Relaxed surfaces of Ir3Te8 (R-3)

Miller indices refer to the conventional cell with roughly a = 9.1 Å, c = 11.1 Å. A slab's termination, or an adsorbate's site, needn't be the most stable one. Unless it was free, the lattice is the bulk crystal's, which may come from another functional.

A (10-10) slab (24 Ir and 64 Te atoms), relaxed in PBEsol:
88
Lattice="9.1339 0 0 0 21.8505 0 0 0 24.8669" pbc="T T F"
Te 3.391 10.133 7.625
Te 5.532 8.244 7.665
Te 3.387 21.543 7.787
Te 5.982 18.273 7.934
Te 1.93 13.277 8.022
Te 4.817 14.889 7.987
Te 6.194 0.055 8.121
Te 0.162 16.741 8.238
Te 6.764 11.442 8.347
Te 2.192 2.988 8.438
Te 9.048 8.676 8.424
Ir 4.36 12.36 8.434
Te 0.011 19.748 8.436
Te 3.055 6.805 8.507
Te 0.147 5.856 8.569
Ir 4.518 1.94 8.766
Ir 2.438 15.683 8.923
Te 5.722 4.166 8.969
Ir 6.916 16.015 9.016
Te 3.553 17.918 9.455
Ir 2.21 9.057 9.743
Ir 6.802 9.125 9.781
Ir 6.835 20.003 9.81
Ir 2.277 20.192 9.783
Te 7.937 13.918 10.199
Te 1.065 0.648 10.393
Te 1.131 11.401 10.38
Te 7.921 3.202 10.477
Ir 0.064 16.366 10.921
Te 2.249 4.176 11.017
Te 4.497 9.479 11.042
Te 4.514 12.33 10.994
Te 6.86 17.618 11.016
Te 6.795 6.778 11.061
Te 4.579 1.453 11.237
Ir 9.108 5.489 11.151
Te 4.572 20.441 11.188
Te 2.342 15.105 11.381
Te 1.073 18.752 11.669
Te 1.096 7.813 11.773
Te 7.924 10.389 11.766
Te 7.928 21.368 11.791
Ir 6.78 12.728 12.308
Ir 2.239 1.91 12.428
Ir 2.254 12.669 12.376
Ir 6.847 1.851 12.496
Te 5.703 4.19 13.038
Te 3.397 6.766 13.031
Te 5.7 15.062 13.013
Te 3.42 17.677 13.134
Te 2.152 21.324 13.423
Te 9.048 13.125 13.567
Te 9.056 15.988 13.616
Te 6.832 7.801 13.743
Ir 4.519 9.09 13.653
Te 9.113 2.249 13.81
Te 9.13 5.1 13.762
Te 2.245 10.403 13.786
Te 6.767 18.811 13.788
Ir 4.43 20.064 13.883
Te 5.706 11.376 14.327
Te 3.362 3.178 14.424
Te 3.428 13.931 14.411
Te 5.691 0.661 14.605
Ir 6.825 5.454 15.023
Ir 2.216 16.237 15.021
Ir 6.793 16.427 14.994
Ir 2.283 5.521 15.061
Te 0.94 18.511 15.349
Te 7.905 10.413 15.835
Ir 6.712 20.414 15.788
Ir 2.056 20.746 15.881
Ir 9.109 12.639 16.038
Te 4.347 8.722 16.235
Te 1.439 7.774 16.297
Ir 0.133 2.219 16.37
Te 4.579 5.903 16.38
Te 2.302 11.591 16.366
Te 4.483 16.681 16.368
Te 6.863 3.136 16.457
Te 4.332 19.688 16.566
Te 7.433 14.523 16.683
Te 2.563 1.301 16.782
Te 8.81 21.54 16.816
Te 7.645 18.157 16.87
Te 1.107 14.886 17.017
Te 8.095 6.335 17.139
Te 1.103 4.446 17.179

A (10-11) slab (6 Ir and 16 Te atoms), relaxed in PBEsol with the first 11 atoms held:
22
Lattice="6.4087 0 0 -0.1002 6.4079 0 0 0 25.63" pbc="T T F"
Te 2.114 3.801 10.345
Te 5.283 5.366 10.352
Ir 6.158 3 11.204
Ir 2.904 6.204 11.204
Te 0.625 0.635 12.055
Te 3.793 2.2 12.063
Te 0.558 3.802 13.621
Te 3.667 5.308 13.567
Ir 6.058 6.153 14.407
Te 2.14 0.591 15.248
Te 5.25 2.096 15.194
Te 3.938 5.692 7.031
Te 0.976 4.05 7.409
Ir 6.234 6.229 8.17
Te 5.499 2.261 8.687
Te 2.319 0.729 8.767
Te 5.317 5.326 16.881
Te 2.148 3.776 17.101
Ir 6.169 2.893 17.482
Ir 2.901 6.223 17.536
Te 0.707 0.65 18.479
Te 3.942 2.016 18.54

A (10-14) slab (24 Ir and 64 Te atoms), relaxed in PBEsol:
88
Lattice="11.1579 0 0 0 18.2677 0 0 0 24.6469" pbc="T T F"
Te 4.341 5.872 7.593
Te 6.41 7.857 7.719
Te 6.319 16.79 7.729
Te 1.112 4.503 7.812
Te 4.179 14.812 7.797
Te 0.802 13.657 8.269
Te 3.32 0.035 8.357
Te 6.23 2.23 8.375
Te 9.082 2.555 8.414
Te 3.315 9.233 8.424
Te 6.148 11.36 8.391
Te 8.907 11.526 8.409
Ir 2.223 6.832 8.616
Ir 2.039 2.254 8.744
Ir 2.068 15.957 8.689
Ir 9.927 5.038 8.813
Te 10.831 7.55 8.808
Ir 2.026 11.439 8.8
Te 8.169 14.88 8.854
Te 10.851 17.034 8.992
Te 7.511 5.678 9.311
Ir 5.689 0 9.764
Ir 5.641 9.181 9.826
Te 3.489 3.556 10.315
Te 0.578 1.097 10.449
Te 0.548 10.201 10.442
Te 3.492 12.678 10.385
Te 8.037 9.125 10.94
Te 10.819 13.692 10.932
Te 8.043 18.246 10.945
Ir 9.425 2.21 11.037
Ir 9.297 6.795 11.001
Ir 9.431 11.393 10.997
Te 5.284 16.005 11.021
Ir 9.384 15.975 10.977
Te 10.755 4.51 11.132
Te 5.192 6.916 11.093
Te 2.337 6.917 11.174
Te 2.405 16.071 11.212
Te 7.117 12.559 11.524
Te 4.378 1.218 11.718
Te 7.139 3.423 11.671
Te 4.373 10.336 11.821
Ir 2.036 4.544 12.291
Ir 1.991 13.723 12.356
Te 10.811 7.932 12.826
Te 10.806 17.05 12.929
Te 8.045 14.844 12.976
Te 8.067 5.708 13.123
Te 1.621 2.197 13.435
Te 1.689 11.351 13.473
Te 4.43 13.758 13.514
Te 9.9 2.263 13.626
Te 9.992 11.352 13.554
Ir 5.887 11.473 13.646
Ir 5.759 16.057 13.61
Te 7.141 0.022 13.702
Ir 5.8 2.293 13.67
Te 4.365 4.576 13.715
Ir 5.753 6.875 13.65
Te 7.147 9.142 13.707
Te 3.478 8.067 14.205
Te 3.448 17.17 14.198
Te 0.534 5.59 14.262
Te 0.537 14.712 14.332
Ir 9.543 9.087 14.82
Ir 9.496 0 14.883
Te 7.673 12.59 15.336
Te 4.333 1.234 15.654
Te 7.015 3.388 15.793
Ir 2 6.829 15.846
Te 4.353 10.718 15.839
Ir 5.257 13.229 15.834
Ir 1.987 16.014 15.903
Ir 1.958 2.31 15.958
Ir 1.803 11.436 16.03
Te 6.277 6.741 16.238
Te 0.711 9.035 16.223
Te 6.102 15.713 16.233
Te 9.036 6.908 16.256
Te 8.954 16.037 16.272
Te 0.706 18.233 16.29
Te 3.224 4.611 16.378
Te 11.005 3.456 16.85
Te 2.914 13.765 16.835
Te 8.865 1.478 16.917
Te 8.774 10.41 16.928
Te 10.843 12.395 17.054

A (22-43) slab (18 Ir and 48 Te atoms), relaxed in PBEsol:
66
Lattice="8.9921 0 0 4.3532 15.1249 0 0 0 25.3991" pbc="T T F"
Te 7.288 14.773 7.33
Te 8.955 5.857 7.493
Te 10.081 14.688 7.505
Te 4.311 3.669 7.611
Te 5.484 7.185 7.638
Te 7.626 2.404 8.016
Ir 6.625 4.814 8.032
Ir 8.706 12.518 8.113
Te 7.912 10.07 8.206
Ir 2.118 4.835 8.256
Te 11.226 8.875 8.265
Te 11.027 11.613 8.969
Te 4.237 14.413 9.352
Te 5.4 10.543 9.473
Te 0.986 2.999 9.55
Ir 2.202 0.567 9.788
Ir 6.598 0.671 9.759
Ir 4.278 8.166 9.844
Te 4.386 2.01 10.003
Te 7.568 13.317 10.186
Te 3.314 5.805 10.267
Te 6.575 4.737 10.544
Te 6.547 7.561 11.077
Te 8.678 10.183 11.378
Te 9.845 6.483 11.474
Te 9.947 14.061 11.553
Ir 6.447 11.587 11.738
Ir 10.95 11.587 11.654
Ir 8.816 4.05 11.752
Te 3.066 9.218 11.912
Te 4.214 12.984 11.897
Te 7.722 1.646 11.983
Te 1.982 0.614 12.423
Te 2.085 3.391 12.976
Te 5.338 2.36 13.416
Te 4.207 6.146 13.502
Te 5.355 9.912 13.487
Ir 8.597 15.08 13.647
Ir 6.463 7.543 13.745
Ir 10.966 7.543 13.661
Te 7.466 5.069 13.846
Te 7.568 12.647 13.925
Te 8.735 8.947 14.021
Te 10.865 11.569 14.322
Te 10.838 14.394 14.855
Te 5.106 13.325 15.132
Te 9.845 5.814 15.213
Te 8.673 1.996 15.396
Ir 6.461 3.334 15.64
Ir 1.866 3.439 15.611
Ir 4.143 10.965 15.556
Te 3.081 1.007 15.849
Te 3.02 8.587 15.926
Te 4.183 4.717 16.047
Te 6.386 7.518 16.43
Te 6.187 10.255 17.134
Ir 6.302 14.295 17.143
Te 9.501 9.06 17.194
Ir 8.707 6.612 17.286
Te 5.434 1.601 17.383
Ir 10.788 14.316 17.367
Te 8.748 0.336 17.788
Te 11.929 11.945 17.761
Te 7.331 4.442 17.895
Te 8.458 13.274 17.906
Te 10.125 4.357 18.069

A (02-21) slab (9 Ir and 24 Te atoms), relaxed in PBEsol with the first 14 atoms held:
33
Lattice="8.9921 0 0 -4.3532 7.8682 0 0 0 25.4983" pbc="T T F"
Te 7.883 2 10.879
Te 4.515 3.929 10.901
Te -1.176 5.995 10.852
Te 5.463 0.735 11.814
Te 1.176 4.608 11.841
Te 4.478 6.674 11.792
Te 2.209 1.364 12.789
Ir -0.071 2.693 13.206
Ir -2.248 6.627 13.206
Ir 2.248 6.627 13.206
Te 6.641 4.022 13.622
Te 7.673 0.778 14.571
Te 3.387 4.651 14.598
Te 0.018 6.58 14.619
Te -0.376 6.612 7.317
Te -3.073 5.701 7.693
Te 0.048 3.876 8.122
Te 5.059 2.294 8.25
Te 2.42 6.53 8.933
Ir 4.437 0.008 9.539
Ir 6.757 3.988 9.542
Ir 2.245 3.984 9.594
Te 2.136 1.327 9.909
Te 0.885 3.457 15.535
Te -3.302 7.28 15.56
Te 4.308 1.327 15.689
Te 6.604 3.966 16.535
Ir 6.623 1.405 16.8
Ir 2.017 1.515 16.811
Ir 4.43 5.343 16.799
Te 2.916 7.037 18.034
Te 2.986 3.61 18.195
Te -0.157 1.568 18.285

A (20-25) slab (18 Ir and 48 Te atoms), relaxed in PBEsol with the first 24 atoms held:
66
Lattice="9.1339 0 0 4.5669 15.0618 0 0 0 27.537" pbc="T T F"
Te 11.404 11.811 11.573
Te 11.431 14.67 11.968
Te 4.567 2.343 12.412
Te 8.023 13.569 12.545
Te 3.407 6.058 12.556
Ir 2.283 3.675 12.727
Ir 6.85 3.675 12.727
Ir 4.567 11.206 12.727
Te 1.16 1.292 12.898
Te 10.244 8.843 12.909
Te 9.134 5.007 13.041
Te 6.837 7.742 13.486
Te 6.864 10.601 13.88
Te 4.567 13.336 14.325
Te 7.974 1.989 14.468
Te 3.457 9.5 14.457
Ir 9.134 7.137 14.639
Ir 6.85 14.668 14.639
Ir 11.417 14.668 14.639
Te 5.677 4.774 14.821
Te 10.294 12.285 14.81
Te 4.567 0.938 14.954
Te 2.27 3.673 15.398
Te 2.297 6.532 15.793
Te 6.086 13.657 7.389
Te 12.419 13.874 7.727
Te 4.675 10.625 8.56
Te 9.217 13.259 8.941
Te 5.857 1.554 9.008
Ir 11.565 11.865 9.032
Te 10.49 9.479 9.081
Ir 6.872 11.899 9.075
Te 2.259 0.892 9.784
Te 2.173 3.655 10.091
Te 7.843 2.975 10.333
Te 8.04 10.049 10.444
Te 9.177 6.493 10.465
Ir 4.57 0.198 10.836
Ir 6.913 7.76 10.923
Ir 11.407 7.815 10.907
Te 5.764 5.398 10.976
Te 4.608 9.073 10.978
Te 5.666 12.92 11.06
Te 9.15 9.253 16.222
Te 8.046 5.39 16.343
Te 7.983 12.968 16.396
Ir 4.548 3.075 16.516
Ir 6.858 10.541 16.497
Te 5.709 8.154 16.599
Ir 11.431 10.638 16.568
Te 4.605 11.862 16.792
Te 1.231 0.713 16.866
Te 11.561 14.707 17.354
Te 6.832 2.481 17.728
Ir 6.583 6.354 18.155
Te 3.497 1.428 18.321
Te 4.257 5.149 18.336
Ir 2.158 6.769 18.271
Ir 4.756 13.865 18.286
Te 3.386 8.983 18.407
Ir 9.844 9.152 18.653
Te 10.438 11.75 18.794
Te 7.371 10.282 19.063
Te 8.856 6.859 19.313
Te 6.808 13.171 19.775
Te 3.964 12.262 20.176

A (01-15) slab (30 Ir and 80 Te atoms), relaxed in PBEsol with the first 40 atoms held:
110
Lattice="14.4197 0 0 -5.7857 17.3273 0 0 0 24.974" pbc="T T F"
Ir 5.63 1.88 10.637
Ir 2.737 10.543 10.637
Te 3.126 1.044 10.983
Te 13.947 1.013 10.961
Te 0.233 9.707 10.983
Te 11.054 9.677 10.961
Te 6.664 5.817 11.372
Te 3.771 14.481 11.372
Te 10.289 5.857 11.495
Te 7.396 14.52 11.495
Ir 1.291 2.838 11.69
Ir -0.156 7.17 11.69
Ir -1.602 11.502 11.69
Ir -3.049 15.834 11.69
Te 3.819 8.483 11.884
Te 0.926 17.147 11.884
Te 7.444 8.523 12.008
Te 4.551 17.187 12.008
Te -0.545 4.633 12.396
Te 3.053 4.664 12.419
Te -3.438 13.297 12.396
Te 0.161 13.327 12.419
Ir 11.371 3.797 12.743
Ir 8.478 12.46 12.743
Te 5.269 2.93 13.067
Te 8.867 2.961 13.09
Te 2.376 11.594 13.067
Te 5.974 11.624 13.09
Te -2.015 7.734 13.479
Te -4.907 16.398 13.479
Te 1.61 7.774 13.602
Te -1.283 16.437 13.602
Ir 8.478 0.423 13.796
Ir 7.032 4.755 13.796
Ir 5.585 9.087 13.796
Ir 4.139 13.419 13.796
Te 12.453 1.737 13.991
Te 9.56 10.4 13.991
Te 1.658 1.776 14.114
Te -1.235 10.44 14.114
Te 1.546 1.004 7.14
Te -1.347 9.668 7.14
Te 9.497 1.956 7.241
Te 6.604 10.62 7.241
Te 10.274 4.579 7.734
Te 7.381 13.243 7.734
Te 6.78 5.372 7.762
Te 3.887 14.036 7.762
Te 5.221 0.672 8.2
Te 2.328 9.335 8.2
Ir 3.255 2.302 8.635
Te 5.404 7.748 8.631
Te 9.022 7.851 8.61
Ir 0.362 10.965 8.635
Te 2.511 16.412 8.631
Te 6.129 16.514 8.61
Ir 11.528 8.485 8.79
Ir 8.636 17.148 8.79
Ir -0.061 8.207 8.898
Ir -2.954 16.871 8.898
Te 1.082 3.719 9.206
Te -1.811 12.382 9.206
Te 4.699 4.202 9.449
Te 1.806 12.866 9.449
Ir 10.011 0.861 9.625
Ir 8.555 5.272 9.634
Ir 7.119 9.524 9.625
Ir 5.662 13.935 9.634
Te -1.792 6.361 9.662
Te -4.684 15.025 9.662
Te 1.73 6.513 9.885
Te -1.162 15.177 9.885
Te 8.146 2.691 10.256
Te 11.737 2.739 10.282
Te 5.253 11.355 10.256
Te 8.844 11.403 10.282
Te 8.871 6.545 14.31
Te 5.978 15.208 14.31
Te 5.244 6.559 14.655
Te 2.351 15.222 14.655
Ir 2.682 5.7 14.84
Ir -0.21 14.364 14.84
Te 0.183 4.85 15.212
Te 11.05 4.882 15.166
Te -2.709 13.513 15.212
Te 8.157 13.546 15.166
Te 6.599 1.062 15.563
Te 3.706 9.725 15.563
Te 10.23 1.045 15.69
Te 7.337 9.708 15.69
Ir -0.147 2.279 15.789
Ir -1.588 6.703 15.781
Ir -3.039 10.943 15.789
Ir -4.481 15.367 15.781
Te 7.097 3.809 16.271
Te 4.204 12.473 16.271
Te 3.689 3.955 16.616
Ir 8.536 7.674 16.554
Te 0.796 12.619 16.616
Ir 5.643 16.338 16.554
Te 10.98 8.473 16.782
Te 8.087 17.137 16.782
Te 2.545 6.921 17.161
Te -0.348 15.585 17.161
Te 6.363 6.683 17.348
Te 3.471 15.346 17.348
Te -0.059 7.909 17.414
Te -2.952 16.573 17.414
Te 1.568 2.428 17.684
Te -1.324 11.091 17.684

A (10-11) slab (12 Ir and 32 Te atoms), relaxed in PBEsol with the first 14 atoms held:
44
Lattice="6.4087 0 0 0.2004 12.8158 0 0 0 27.1878" pbc="T T F"
Te 2.24 2.581 12.063
Te 0.725 5.773 12.055
Te 2.341 8.989 12.063
Te 0.825 12.181 12.055
Te 5.35 2.658 13.567
Te 3.893 5.791 13.621
Te 5.45 9.066 13.567
Te 3.994 12.199 13.621
Ir 6.158 0.255 14.407
Ir 6.258 6.662 14.407
Te 2.114 1.126 15.194
Te 0.658 4.259 15.248
Te 2.215 7.534 15.194
Te 0.758 10.667 15.248
Te 4.275 12.056 7.224
Te 5.211 8.523 7.311
Ir 6.433 6.483 8.323
Ir 6.461 12.634 8.349
Te 2.403 7.241 8.645
Te 2.188 0.815 8.729
Te 0.344 4.013 8.704
Te 0.761 10.262 8.694
Te 3.84 4.217 10.289
Te 3.94 10.636 10.332
Te 5.376 1.044 10.381
Te 5.507 7.431 10.442
Ir 3.023 0.207 11.216
Ir 6.23 3.388 11.228
Ir 3.127 6.63 11.167
Ir 6.359 9.801 11.178
Te 3.733 4.278 16.684
Te 5.322 1.065 16.864
Te 5.47 7.455 16.855
Te 3.921 10.656 17.093
Ir 2.873 0.247 17.481
Ir 6.358 9.871 17.528
Ir 6.119 3.518 17.578
Ir 3.016 6.618 17.557
Te 2.097 2.577 18.397
Te 0.805 12.159 18.481
Te 0.7 5.786 18.555
Te 2.14 8.926 18.582
Te 5.022 3.486 19.988
Te 3.954 6.042 19.994

A (10-14) slab (12 Ir and 32 Te atoms), relaxed in PBEsol with the first 19 atoms held:
44
Lattice="9.1339 0 0 0 11.1579 0 0 0 25.3608" pbc="T T F"
Te 1.11 10.874 11.04
Te 3.407 8.07 11.169
Te 6.864 1.615 11.696
Te 4.567 4.385 11.665
Ir 2.283 5.752 11.746
Ir 6.85 5.752 11.746
Te 0 7.118 11.828
Te 6.837 9.888 11.797
Te 1.16 3.433 12.323
Te 3.457 0.629 12.453
Ir 0 9.49 13.037
Te 5.677 7.193 13.622
Te 7.974 4.389 13.751
Te 0 0.704 14.247
Ir 2.283 2.071 14.328
Ir 6.85 2.071 14.328
Te 2.297 9.092 14.277
Te 4.567 3.437 14.41
Te 2.27 6.207 14.379
Te 1.464 10.929 7.338
Te 7.818 0.071 7.675
Te 5.899 2.969 8.454
Te 4.611 10.831 8.95
Te 0.059 8.147 9.078
Te 2.209 5.265 9.151
Ir 2.273 9.494 9.313
Ir 6.946 9.465 9.292
Te 2.24 2.494 9.355
Te 7.891 4.535 9.597
Te 5.762 7.187 9.749
Ir 4.566 1.993 10.47
Te 5.711 10.878 14.833
Te 8.028 8.069 15.012
Ir 4.566 5.799 15.55
Te 1.279 3.582 16.345
Te 3.391 0.766 16.435
Ir 6.571 9.331 16.636
Ir 0.7 1.014 16.65
Ir 2.143 9.743 16.686
Te 7.389 2.289 16.88
Te 4.252 8.165 17.021
Te 6.698 5.27 17.06
Te 3.875 4.282 17.627
Te 8.833 10.038 17.697

A (01-11) slab (15 Ir and 40 Te atoms), relaxed in PBEsol with the first 20 atoms held:
55
Lattice="9.1339 0 0 -4.5669 13.4882 0 0 0 25.4311" pbc="T T F"
Te 1.16 0.582 10.83
Te -2.297 10.799 10.907
Te 4.567 2.58 11.431
Te 3.457 5.935 11.416
Ir 0 11.87 11.648
Te 1.11 4.318 11.88
Te 0 7.673 11.864
Te 2.297 12.942 12.388
Te 3.407 9.671 12.465
Ir 2.283 2.105 12.716
Ir 6.85 2.105 12.716
Te 6.837 4.757 13.043
Te 5.727 8.027 12.966
Te 0 10.025 13.567
Te -1.11 13.381 13.551
Ir 0 5.828 13.783
Te 0 1.631 14
Te -3.457 11.764 14.015
Te 2.297 6.9 14.524
Te 3.407 3.629 14.601
Te 0.013 0.127 7.193
Te 5.81 2.92 7.701
Ir 4.559 10.962 7.854
Te 2.95 3.039 8.091
Te -2.168 11.5 8.123
Te -1.137 8.106 8.212
Ir 2.303 0.572 8.544
Te 1.289 6.846 8.52
Ir 6.903 0.669 8.652
Te 4.545 8.526 9.053
Te 4.587 0.183 9.717
Ir 4.592 4.373 9.659
Te 1.085 10.315 9.733
Te 3.336 12.032 9.704
Te 6.835 5.532 10.246
Te 8.031 2.28 10.317
Ir 2.278 8.134 10.6
Ir -2.274 8.188 10.604
Ir 2.248 9.546 14.822
Ir -2.279 9.595 14.806
Te 5.674 1.896 15.051
Te 2.219 12.166 15.202
Te -1.158 7.352 15.638
Te -0.047 4.017 15.743
Ir 4.497 13.244 15.755
Te 4.55 9.526 16.242
Ir 6.772 3.437 16.804
Ir 2.264 3.528 16.854
Te 0.938 9.087 17.041
Te -1.267 10.771 16.972
Te 5.895 5.814 17.083
Te 2.831 5.992 17.207
Te 1.56 1.083 17.394
Te 7.834 1.182 17.681
Te 4.481 2.862 18.136

A (01-15) slab (30 Ir and 80 Te atoms), relaxed in PBEsol:
110
Lattice="9.1339 0 0 0 27.3547 0 0 0 24.8508" pbc="T T F"
Te 8.7 23.007 6.927
Te 6.107 2.076 7.46
Te 1.692 15.628 7.508
Te 7.598 15.524 7.79
Te 8.385 5.291 7.851
Te 4.39 9.894 7.875
Te 5.633 13.483 7.943
Te 3.829 18.9 7.878
Te 0.967 26.439 7.89
Te 3.349 1.591 8.213
Te 4.526 4.957 8.403
Te 9.117 18.641 8.392
Ir 7.953 25.082 8.358
Ir 4.612 7.507 8.648
Ir 0.201 21.22 8.647
Te 2.495 13.173 8.69
Ir 1.325 23.842 8.66
Te 1.388 9.87 9.017
Te 5.987 23.413 8.997
Te 6.532 27.048 9.109
Ir 2.349 3.679 9.338
Ir 6.828 3.764 9.294
Ir 2.272 17.39 9.341
Te 6.945 8.047 9.437
Ir 6.904 17.391 9.381
Te 2.598 21.658 9.36
Te 8.016 11.166 9.494
Te 3.544 25.004 9.583
Te 9.129 2.5 9.874
Te 1.144 5.932 9.942
Te 4.599 16.188 9.94
Te 5.705 19.614 9.972
Ir 8.985 27.225 10.3
Ir 4.573 13.567 10.357
Te 4.615 10.892 10.585
Te 9.073 24.595 10.69
Te 8.164 21.155 10.925
Te 5.657 2.172 11.016
Te 3.567 7.47 10.958
Te 1.093 15.747 10.981
Te 6.862 5.651 11.153
Te 2.254 19.247 11.243
Ir 2.384 23.485 11.405
Te 2.221 0.195 11.479
Ir 2.345 9.727 11.473
Ir 6.916 9.782 11.49
Te 6.887 13.885 11.542
Ir 6.884 23.367 11.499
Te 3.373 3.729 11.707
Te 7.967 17.342 11.765
Te 1.144 11.986 12.087
Te 5.708 25.659 12.126
Te 0.05 8.593 12.191
Te 4.598 22.253 12.171
Ir 0 5.935 12.425
Ir 4.567 19.613 12.425
Te 9.083 3.277 12.66
Te 3.426 13.566 12.725
Te 4.536 16.973 12.68
Te 7.99 27.24 12.763
Te 5.761 8.141 13.143
Te 1.166 21.883 13.085
Te 2.247 25.34 13.309
Ir 2.217 2.089 13.361
Ir 6.789 2.144 13.378
Te 6.913 11.676 13.371
Ir 6.75 15.74 13.446
Ir 2.25 15.858 13.352
Te 6.88 19.978 13.608
Te 2.272 6.219 13.697
Te 3.477 9.699 13.835
Te 5.567 4.401 13.892
Te 0.97 18.07 13.926
Te 8.041 23.478 13.87
Te 0.061 14.631 14.161
Te 4.519 0.979 14.266
Ir 4.561 25.659 14.494
Ir 0.148 12 14.551
Te 7.99 5.939 14.909
Te 3.429 19.612 14.879
Te 4.535 23.038 14.911
Te 0.005 9.37 14.977
Te 5.59 14.222 15.268
Te 1.118 0.705 15.357
Te 2.189 3.824 15.413
Ir 6.785 8.192 15.512
Te 6.536 17.567 15.491
Ir 2.23 21.835 15.47
Ir 6.862 21.835 15.51
Ir 2.306 8.106 15.557
Te 2.602 12.178 15.742
Te 7.746 2 15.834
Te 3.147 15.812 15.854
Ir 4.522 4.364 16.203
Ir 7.809 15.383 16.191
Ir 8.933 18.006 16.203
Te 6.639 26.052 16.16
Te 4.608 6.914 16.447
Ir 1.181 14.144 16.493
Te 0.017 20.584 16.459
Te 5.785 10.28 16.638
Te 3.501 25.742 16.908
Te 4.744 1.977 16.976
Te 0.749 6.58 17
Te 8.167 12.786 16.961
Te 5.305 20.325 16.972
Te 1.536 23.702 17.061
Te 7.442 23.598 17.343
Te 3.027 9.795 17.391
Te 0.434 16.218 17.924
